Relaxed crystal structures

NiO(OH) (C2/m), relaxed in r2SCAN+U:
{"group": "C2/m", "cell": {"a": 9.13, "b": 2.884, "c": 5.136, "beta": 98.37}, "sites": [["Ni", "2a", 0, 0, 0], ["Ni", "2d", 0, 0.5, 0.5], ["O", "4i", 0.1059, 0, 0.6746], ["O", "4i", 0.1107, 0.5, 0.2229], ["H", "4i", 0.2215, 0.5, 0.2795]]}

Ni3O3(OH) (C2/m), relaxed in r2SCAN+U:
{"group": "I2/m", "cell": {"a": 5.873, "b": 6.074, "c": 8.062, "beta": 90.26}, "sites": [["Ni", "2a", 0, 0, 0], ["Ni", "2d", 0.5, 0, 0], ["Ni", "4e", 0.25, 0.25, 0.25], ["Ni", "4f", 0.75, 0.25, 0.25], ["O", "8j", 0.2348, 0.2108, 0.0001], ["O", "4i", 0.0001, 0, 0.2322], ["O", "4i", 0.5002, 0, 0.2713], ["H", "4i", 0.506, 0, 0.3914]]}

NiO(OH) (C2/c), relaxed in r2SCAN+U:
{"group": "I2/a", "cell": {"a": 5.702, "b": 7.698, "c": 6.4, "beta": 95.15}, "sites": [["Ni", "4a", 0, 0, 0], ["Ni", "4c", 0.25, 0.75, 0.25], ["O", "8f", 0.267, 0.0037, 0.1922], ["O", "8f", 0.9795, 0.2417, 0.0195], ["H", "8f", 0.1206, 0.3008, 0.0792]]}

NiO(OH) (P21/m), relaxed in r2SCAN+U:
{"group": "P2_1/m", "cell": {"a": 10.216, "b": 2.893, "c": 5.598, "beta": 123.74}, "sites": [["Ni", "2e", 0.126, 0.25, -0.0081], ["Ni", "2e", 0.6163, 0.25, -0.0029], ["O", "2e", 0.0301, 0.25, 0.2249], ["O", "2e", 0.7502, 0.75, 0.2], ["O", "2e", 0.5238, 0.25, 0.2058], ["O", "2e", 0.2928, 0.75, 0.2144], ["H", "2e", 0.1042, 0.25, 0.4339], ["H", "2e", 0.3649, 0.75, 0.4258]]}

Ni7O8 (Pmmm), relaxed in r2SCAN+U:
{"group": "Pmmm", "cell": {"a": 2.902, "b": 5.899, "c": 8.304}, "sites": [["Ni", "1a", 0, 0, 0], ["Ni", "1c", 0, 0, 0.5], ["Ni", "1g", 0, 0.5, 0.5], ["Ni", "4v", 0.5, 0.2557, 0.2405], ["O", "2o", 0.5, 0.2104, 0], ["O", "2p", 0.5, 0.2587, 0.5], ["O", "2q", 0, 0, 0.255], ["O", "2r", 0, 0.5, 0.2734]]}
